Relaxed structures: amorphous Si62Al32Sr6 oxynitride with 53% N

A learned potential made each cell by melting and quenching, and DFT then relaxed it at 0 K.

A cell of the glass, with its volume free (Al13N31O28Si26Sr3), relaxed in r2SCAN+rVV10:
101
Lattice="10.5117 0 0 0 10.5117 0 0 0 10.5117" pbc="T T T"
O 9.577 7.23 0.13
N 5.926 4.01 0.202
Si 4.749 0.805 0.371
Si 10.386 0.549 0.528
O 0.724 9.662 0.801
O 8.113 2.478 0.917
O 2.565 5.767 1.005
O 6.861 9.346 0.977
Al 2.298 2.002 1.097
Al 2.494 9.238 1.084
N 10.331 4.846 1.303
Si 3.961 6.717 1.444
Si 6.1 4.404 1.887
Si 1.454 4.864 1.872
O 2.708 0.478 1.957
O 5.13 0.59 1.952
O 10.081 1.207 1.978
N 7.546 5.39 2.022
N 3.405 8.082 2.225
Si 8.617 1.782 2.271
N 2.078 3.332 2.265
N 5.179 5.938 2.376
Si 9.076 4.806 2.521
Al 6.596 9.919 2.64
Si 6.728 6.537 3.138
Si 3.826 0.293 3.243
O 8.86 3.25 3.183
N 6.079 3.306 3.168
N 7.561 8.083 3.203
N 7.612 0.889 3.31
N 1.662 5.483 3.44
N 9.461 5.883 3.738
O 5.065 9.55 3.689
Si 2.169 3.865 3.912
Si 9.016 7.525 3.935
N 0.178 8.052 3.926
Si 3.708 8.456 3.869
O 4.135 1.542 4.218
N 2.68 9.766 4.156
Si 0.533 6.354 4.307
Al 7.508 2.584 4.355
Si 4.936 2.956 4.354
N 0.052 0.281 4.457
N 3.73 4.096 4.532
Si 1.036 9.477 4.565
N 6.428 6.029 4.738
Al 4.566 5.717 4.771
N 0.879 3.259 4.921
N 3.762 7.307 5.029
Si 0.111 1.73 5.204
Sr 8.215 10.031 5.412
O 8.919 2.081 5.552
O 8.619 7.47 5.612
N 6.134 2.947 5.754
N 0.617 5.986 5.962
Si 7.265 6.646 6.082
O 1.08 8.941 6.181
Si 0.665 4.325 6.329
O 6.487 7.963 6.742
O 0.589 1.423 6.801
N 4.633 5.482 6.773
Al 4.042 7.427 6.821
O 6.308 0.202 7.034
O 2.164 4.062 7.011
Si 5.834 4.292 6.98
Al 0.964 7.361 7.119
N 7.325 5.263 7.221
Al 6.324 1.906 7.378
Al 9.357 1.908 7.399
N 9.988 3.779 7.389
O 9.2 0.13 7.468
Al 0.347 10.009 7.495
Si 3.194 5.133 7.652
Si 5.979 9.237 7.685
N 4.38 8.892 7.829
N 2.59 6.734 7.858
Si 8.542 4.296 8.037
N 5.195 3.146 8.189
N 7.846 2.675 8.329
O 10.499 8.311 8.276
Sr 2.314 2.039 8.352
O 1.795 10.257 8.478
O 6.962 9.107 9.001
Al 3.058 9.179 9.008
N 3.355 4.739 9.293
O 8.776 5.056 9.506
O 0.927 5.703 9.538
Si 2.56 6.363 9.734
Si 4.547 3.622 9.762
Al 0.255 8.413 10.034
O 6.282 0.941 10.082
Al 7.124 2.672 10.071
N 2.109 8.014 10.148
Si 7.489 10.107 10.211
N 9.072 10.505 10.195
Sr 6.923 6.839 10.259
Si 10.054 5.697 10.351
O 4.398 6.852 10.394
O 3.877 10.008 10.408
O 0.987 1.632 10.456
N 3.839 2.192 10.496

A cell of the glass, with its volume free (Al13N31O27Si26Sr2), relaxed in r2SCAN+rVV10:
99
Lattice="10.5015 0 0 0 10.5015 0 0 0 10.5015" pbc="T T T"
Si 2.18 2.619 0.209
N 8.932 4.814 0.158
Al 0.842 8.44 0.31
O 7.361 8.804 0.341
Al 10.111 0.862 0.415
O 5.607 3.467 0.354
N 2.632 8.876 0.394
O 8.371 0.952 0.524
Si 6.176 7.875 0.85
N 3.317 1.558 1.038
O 6.925 6.393 1.103
Al 3.796 10.192 1.165
O 3.329 5.748 1.309
Al 3.636 7.489 1.325
Si 8.104 5.363 1.541
O 1.882 3.592 1.651
Si 5.875 3.393 1.907
N 5.151 8.536 2.038
N 0.207 8.594 1.972
N 0.14 0.94 2.185
Si 3.018 4.642 2.385
O 9.128 6.246 2.43
O 5.832 1.845 2.462
N 7.227 4.237 2.514
O 4.356 3.695 2.612
Si 0.811 2.421 2.814
Al 3.889 1.841 2.892
O 2.756 7.604 3.001
Si 9.831 7.576 2.984
Si 10.362 9.936 2.976
N 3.848 10.44 3.146
N 10.374 3.621 3.428
N 8.995 8.906 3.639
Si 5.109 9.311 3.579
N 2.183 2.074 3.832
N 2.563 5.019 4.008
Al 6.352 1.403 4.119
Si 2.158 6.676 4.11
Si 7.395 4.213 4.229
N 6.527 10.128 4.166
Al 2.45 0.211 4.314
N 0.344 6.738 4.259
Si 10.207 4.904 4.426
N 0.753 10.055 4.419
O 7.466 2.626 4.667
O 4.801 2.126 4.763
Si 7.854 9.297 4.832
O 6.005 4.81 4.864
O 4.816 8.337 4.872
Al 2.11 3.473 5.049
N 8.638 5.094 4.963
O 8.741 0.033 5.625
O 2.2 7.291 5.736
N 7.43 7.901 5.776
Si 10.362 10.312 5.817
O 0.604 4.198 5.861
O 2.923 0.099 5.969
Si 0.535 7.578 5.993
Si 5.736 8.034 6.227
Al 8.359 6.358 6.347
Si 4.604 2.292 6.373
Si 5.736 5.122 6.439
Sr 8.952 2.654 6.571
N 2.821 2.551 6.702
N 10.216 6.422 6.842
N 4.979 6.57 6.778
N 0.175 8.985 6.855
N 0.388 0.966 6.999
Si 2.157 0.949 7.091
O 5.386 1.132 7.075
N 4.856 3.847 7.168
O 7.22 5.25 7.178
Al 3.256 6.845 7.236
Si 0.687 5.141 7.338
O 5.596 9.047 7.439
N 2.376 5.237 7.565
Si 3.247 3.814 7.916
Si 0.504 10.068 8.228
O 2.983 8.105 8.332
Al 5.796 10.484 8.387
N 2.116 0.052 8.557
N 10.301 4.664 8.658
O 7.68 10.332 8.678
N 8.642 2.518 8.904
O 8.59 7.146 9.061
Si 3.2 9.379 9.302
O 6.192 1.588 9.412
N 3.234 3.094 9.437
Sr 6.154 5.388 9.433
Al 8.463 8.911 9.523
Si 7.764 1.303 9.577
Si 9.693 6.035 9.613
Si 9.742 3.448 9.736
N 10.242 9.715 9.737
N 4.528 10.344 9.782
Al 4.621 1.923 10.14
O 0.428 6.865 10.207
N 0.506 2.399 10.336
O 4.97 7.318 10.396

A cell of the glass, with its volume free (Al14N32O28Si26Sr3), relaxed in r2SCAN+rVV10:
103
Lattice="10.6354 0 0 0 10.6354 0 0 0 10.6354" pbc="T T T"
N 8.747 1.724 0.075
Si 4.228 8.406 0.057
N 6.062 0.73 0.16
N 3.486 9.95 0.303
Al 1.606 10.15 0.331
O 0.959 1.177 0.353
Si 10.594 7.656 0.64
Si 3.322 3.225 0.728
Sr 6.695 6.473 1.042
O 8.933 7.936 1.198
O 3.998 7.389 1.351
O 9.433 5.031 1.502
O 4.789 2.699 1.559
N 8.065 10.436 1.561
Si 8.793 1.33 1.84
N 2.066 3.078 1.812
Al 6.515 3.32 1.89
O 0.541 7.102 2.034
O 1.257 10.066 2.042
Al 1.303 1.371 2.18
Si 8.237 8.956 2.297
N 7.842 2.43 2.611
Sr 5.332 10.608 2.55
O 2.461 5.576 2.834
Si 3.381 6.966 2.796
O 6.755 8.322 2.826
O 6.446 4.701 2.878
Al 10.287 5.861 2.94
N 10.152 1.321 3.024
Si 1.904 4.066 3.164
N 2.676 0.83 3.501
Si 2.007 9.84 3.476
N 2.858 8.388 3.621
O 9.136 9.318 3.565
Al 9.221 3.09 3.652
N 0.242 4.174 3.701
N 4.684 6.433 3.715
Si 5.906 7.526 4.216
Si 10.017 10.556 4.174
O 9.724 6.55 4.445
Si 6.774 4.793 4.514
O 0.759 9.802 4.496
N 2.643 3.539 4.705
N 7.106 6.481 4.735
O 6.791 10.51 4.703
N 8.196 3.919 4.919
Si 2.828 1.697 5.02
Al 3.979 5.161 5.019
N 5.078 8.616 5.246
Si 3.425 8.116 5.289
Al 0.79 3.977 5.498
Si 8.56 6.795 5.54
N 5.523 4.333 5.602
N 9.305 0.318 5.668
N 3.003 6.54 5.814
Si 7.921 9.974 5.777
N 4.022 0.847 5.996
O 8.514 8.404 5.957
Al 5.453 10.316 5.971
N 1.539 1.261 6.123
O 2.652 9.211 6.212
Si 8.53 3.98 6.581
N 10.084 3.112 6.702
Si 2.64 0.11 6.833
Al 10.434 1.28 6.761
N 0.804 5.104 6.908
N 8.496 5.739 6.973
Si 2.01 6.22 7.134
O 6.897 10.026 7.072
Si 5.794 4.072 7.296
N 7.359 3.324 7.686
O 4.511 3.187 7.834
O 1.281 7.52 7.772
Si 0.366 3.898 8.017
O 3.016 5.224 8.064
N 5.797 5.534 8.246
Sr 9.711 8.828 8.224
O 10.27 0.815 8.415
Si 7.425 6.098 8.36
O 1.725 3.061 8.515
O 7.407 7.708 8.483
N 2.423 10.393 8.512
O 5.034 10.264 8.58
Si 3.261 3.574 8.817
Al 6.48 9.206 8.824
Al 2.094 8.511 8.937
Al 4.224 5.952 9.133
N 3.606 7.614 9.367
O 7.964 9.975 9.44
Si 3.785 0.188 9.461
Al 7.95 3.431 9.479
N 10.068 3.725 9.494
Al 10.394 1.793 9.839
N 8.034 5.333 9.811
N 3.74 1.995 9.97
O 10.486 6.426 10.181
N 3.657 4.477 10.295
N 0.712 8.781 10.266
Si 9.571 5.134 10.488
O 5.854 8.499 10.524
Si 7.664 0.346 10.611
Si 5.362 2.149 10.598
O 6.475 3.389 10.632

A cell of the glass, with its volume free (Al14N32O29Si27Sr2), relaxed in r2SCAN+rVV10:
104
Lattice="10.6837 0 0 0 10.6837 0 0 0 10.6837" pbc="T T T"
N 4.601 5.735 0.102
O 6.946 7.134 0.061
Si 9.509 0.143 0.32
N 9.037 1.785 0.373
O 9.584 6.859 0.374
Si 4.959 10.196 0.357
N 3.266 3.618 0.502
N 1.961 1.061 0.652
Al 7.578 8.659 0.842
Si 3.444 1.987 0.883
Si 5.942 6.146 1.038
O 6.393 9.879 0.976
O 3.929 9.248 1.215
N 7.186 4.978 1.326
O 2.575 6.821 1.384
Al 3.324 5.158 1.54
N 9.93 0.052 1.955
Si 9.587 1.953 2.029
Si 9.635 7.066 2.109
Si 1.754 1.315 2.399
N 8.326 8.094 2.445
N 0.479 2.466 2.52
N 5.335 6.843 2.52
N 0.415 7.96 2.481
O 6.004 1.483 2.604
N 3.368 1.822 2.56
Si 8.16 4.512 2.644
N 9.647 5.442 2.635
Si 1.814 6.984 2.813
Al 4.37 8.472 2.787
Si 0.162 9.666 2.928
N 8.624 2.945 3.021
N 1.922 5.233 3.124
Al 0.229 4.18 3.187
N 1.556 10.543 3.434
Al 4.793 2.458 3.496
N 4.55 4.406 3.59
O 5.194 9.689 3.7
Si 6.069 0.379 3.785
O 7.252 5.201 3.946
Si 5.611 5.781 3.852
O 2.839 7.785 3.909
Al 8.238 9.012 4.032
O 7.574 10.603 4.221
Si 2.977 4.513 4.289
O 9.956 9.538 4.314
O 2.522 2.993 4.622
N 5.518 1.516 5.018
N 0.14 3.964 5.05
Si 1.627 0.036 5.168
N 5.764 6.554 5.34
O 0.501 1.283 5.424
Sr 8.604 1.967 5.4
Al 7.656 6.285 5.447
N 0.434 6.877 5.465
Si 1.192 2.787 5.569
N 8.404 7.997 5.617
O 2.876 5.244 5.742
Al 2.065 7.68 5.741
Al 10.268 8.514 5.753
N 2.97 0.703 5.955
Si 10.648 5.352 5.995
O 8.941 5.247 6.197
N 1.261 9.366 6.184
Si 4.656 0.828 6.264
O 5.254 10.065 6.724
Si 5.748 6.497 7.025
N 1.749 2.902 7.157
Si 3.228 5.559 7.319
O 2.769 7.12 7.262
Si 8.249 8.046 7.347
Si 2.701 1.538 7.427
O 9.608 9.421 7.411
O 4.82 5.275 7.509
N 7.365 6.484 7.476
N 0.09 5.038 7.694
N 4.341 1.647 7.778
O 5.117 7.762 7.828
Si 9.006 5.486 7.965
O 7.252 9.221 8.042
Al 0.671 9.796 8.046
O 8.948 1.556 8.136
Si 5.579 9.27 8.067
Si 1.196 3.956 8.426
O 9.345 7.184 8.387
O 1.855 0.59 8.52
Al 8.145 0.069 8.678
N 2.723 4.793 8.775
O 6.58 0.85 8.906
Si 5.297 1.781 9.203
O 0.883 8.517 9.242
N 8.59 4.519 9.275
O 5.335 3.404 9.414
Al 9.286 2.767 9.465
O 4.858 9.513 9.492
N 0.519 2.902 9.557
O 10.672 0.182 9.785
Al 9.981 8.098 9.801
Si 1.114 1.369 9.938
Si 4.09 4.365 9.897
Sr 3.096 7.704 9.858
N 8.731 9.49 10.252
Al 8.183 5.65 10.624
N 4.614 1.145 10.65

A cell of the glass, with its volume free (Al14N32O28Si26Sr3), relaxed in r2SCAN+rVV10:
103
Lattice="10.681 0 0 0 10.681 0 0 0 10.681" pbc="T T T"
Si 8.452 9.525 0.047
Si 7.15 1.729 0.141
N 10.114 9.733 0.315
O 4.077 10.491 0.436
N 6.083 6.22 0.496
Al 8.039 6.383 0.53
Si 6.041 7.981 0.5
Si 4.428 3.548 0.661
Al 0.906 8.581 0.68
N 3.128 2.44 0.752
N 0.468 6.782 0.783
N 7.719 8.289 1.084
N 5.638 2.211 1.162
O 8.221 2.254 1.264
Si 4.145 1.222 1.365
N 3.977 4.907 1.561
N 4.788 8.097 1.677
Si 3.768 9.436 1.815
Sr 10.623 1.233 1.874
Si 4.926 6.328 1.942
O 2.191 9.117 1.855
N 8.849 5.915 2.128
Si 10.519 6.448 2.345
Al 6.977 2.456 2.537
N 4.369 0.158 2.739
Al 8.714 8.645 2.665
O 8.891 10.439 2.747
Al 2.665 5.178 2.93
O 10.324 8.009 2.909
O 7.079 4.068 3.023
O 6.188 6.434 3.197
Si 7.658 5.531 3.255
O 3.872 6.444 3.342
N 0.938 5.718 3.437
N 1.961 1.325 3.514
N 6.851 1.107 3.908
Si 5.148 0.76 4.145
O 2.443 3.91 4.214
Si 8.163 10.52 4.191
N 8.042 8.823 4.424
Si 2.9 2.372 4.488
N 4.658 2.413 4.472
Si 5.001 6.62 4.654
N 8.215 5.952 4.82
Si 1.781 0.376 4.885
Al 0.972 4.65 5.045
Sr 0.993 7.912 4.999
O 2.66 9.666 4.987
O 5.035 5.081 5.078
O 10.023 3.974 5.234
O 3.832 7.586 5.316
O 0.389 10.354 5.323
N 8.763 0.86 5.41
Si 7.406 1.79 5.529
Si 7.784 7.499 5.471
N 5.127 10.357 5.452
N 7.221 3.453 5.609
Si 5.419 3.631 5.616
O 6.144 7.401 5.641
Si 8.586 4.542 5.727
Si 3.991 9.13 5.76
N 2.421 1.598 5.972
Al 10.121 0.534 6.501
N 1.98 5.157 6.574
O 6.485 1.363 6.795
N 8.604 7.572 7.011
N 4.732 3.554 7.15
O 0.116 1.949 7.242
Si 5.511 10.67 7.181
O 8.719 4.899 7.317
O 1.947 7.939 7.311
N 4.283 9.18 7.445
O 6.851 9.513 7.442
Si 1.747 1.753 7.53
Si 3.213 4.278 7.624
Si 2.06 6.379 7.818
Si 8.428 9.063 7.831
O 9.599 10.18 7.811
Al 5.712 8.013 8.025
O 1.705 0.149 8.067
Si 8.182 6.211 8.202
N 6.499 6.344 8.313
Al 2.59 9.271 8.302
Al 5.539 2.533 8.479
N 2.388 3.004 8.467
N 4.976 0.792 8.609
N 3.505 5.772 8.557
O 0.734 6.334 8.759
Sr 9.54 3.129 9.029
O 7.145 2.556 9.418
Al 5.203 5.65 9.418
O 8.341 8.626 9.354
Al 0.509 10.572 9.637
N 9.006 5.866 9.729
N 5.492 8.568 9.744
O 4.999 3.88 9.835
O 1.715 9.148 9.842
Al 5.469 10.343 9.904
Si 0.073 5.814 10.129
N 0.451 1.57 10.191
Al 1.699 2.843 10.197
O 0.598 4.29 10.437
N 7.204 0.071 10.611

A cell of the glass, with its volume free (Al13N31O27Si26Sr2), relaxed in r2SCAN+rVV10:
99
Lattice="10.5415 0 0 0 10.5415 0 0 0 10.5415" pbc="T T T"
Sr 1.747 0.963 0.145
O 3.96 10.417 0.119
Si 1.654 6.184 0.161
O 6.303 7.526 0.517
Si 10.196 8.385 0.48
N 7.139 1.322 0.64
N 4.456 2.783 0.663
Al 4.246 4.832 0.778
Si 10.184 2.825 0.966
N 2.432 5.018 1.027
O 0.707 7.244 1.137
O 9.957 1.22 1.214
N 8.814 9.106 1.246
O 8.913 3.747 1.285
Si 5.814 2.137 1.461
Al 8.416 0.544 1.826
Si 4.051 10.236 1.755
Si 5.707 7.349 1.993
O 0.849 2.912 2.163
N 4.874 5.883 2.175
O 5.267 0.775 2.294
N 4.833 8.814 2.372
N 6.363 3.422 2.479
N 2.635 0.063 2.553
Al 2.192 4.11 2.574
Si 8.049 3.567 2.693
Si 8.304 8.458 2.772
Sr 2.549 7.594 2.961
N 7.029 7.351 3.123
O 3.782 3.706 3.242
Si 5.181 4.528 3.223
O 7.634 9.968 3.201
N 8.569 2.019 3.358
Al 5.889 9.98 3.398
Al 10.462 1.96 3.557
N 8.528 4.946 3.637
O 9.541 7.893 3.586
O 1.75 5.343 3.721
Si 2.255 0.323 4.214
N 0.528 0.391 4.277
Si 7.302 6.074 4.283
N 5.929 5.104 4.634
N 0.207 3.303 4.747
O 5.176 0.084 4.761
Si 9.504 4.382 4.94
O 2.558 1.673 5.16
Al 8.022 1.877 5.216
Al 9.666 7.388 5.249
N 2.866 9.509 5.237
Si 1.578 5.444 5.313
O 10.45 5.747 5.486
O 2.308 6.898 5.502
N 0.293 8.662 5.687
Si 10.449 10.318 5.742
N 8.018 6.701 5.752
N 6.411 2.052 5.942
O 8.324 3.668 5.855
Al 6.304 3.867 5.947
Si 4.415 9.878 5.939
Al 1.384 2.719 5.982
N 9.05 0.702 6.125
Si 1.905 8.378 6.073
O 5.351 8.573 6.26
N 2.086 4.372 6.528
O 4.623 3.44 6.807
Si 5.285 1.792 7.107
N 4.404 0.344 7.349
Si 7.837 6.024 7.303
O 6.559 4.937 7.371
N 0.444 0.034 7.516
O 0.127 2.651 7.488
Si 3.444 4.41 7.518
Si 9.735 1.221 7.612
N 2.101 8.326 7.777
Al 6.117 8.577 7.798
N 4.051 6.026 7.916
O 10.021 7.932 7.988
N 9.141 5.311 8.094
N 6.912 7.052 8.441
Si 0.64 9.107 8.391
Al 10.528 4.102 8.644
Si 5.673 5.773 8.573
Si 3.311 7.473 8.615
O 8.642 1.408 8.814
N 5.784 1.901 8.832
O 3.336 3.39 8.837
O 4.58 8.509 8.788
Si 9.938 6.566 8.877
N 6.778 9.848 9.12
Al 4.81 10.301 9.118
N 0.754 5.704 9.355
Si 7.186 0.998 9.5
Si 4.835 3.139 9.616
N 5.444 4.739 9.852
N 0.533 9.378 10.03
O 0.234 3.048 10.051
Al 7.506 8.249 10.098
O 2.864 7.195 10.159
O 9.13 7.297 10.169
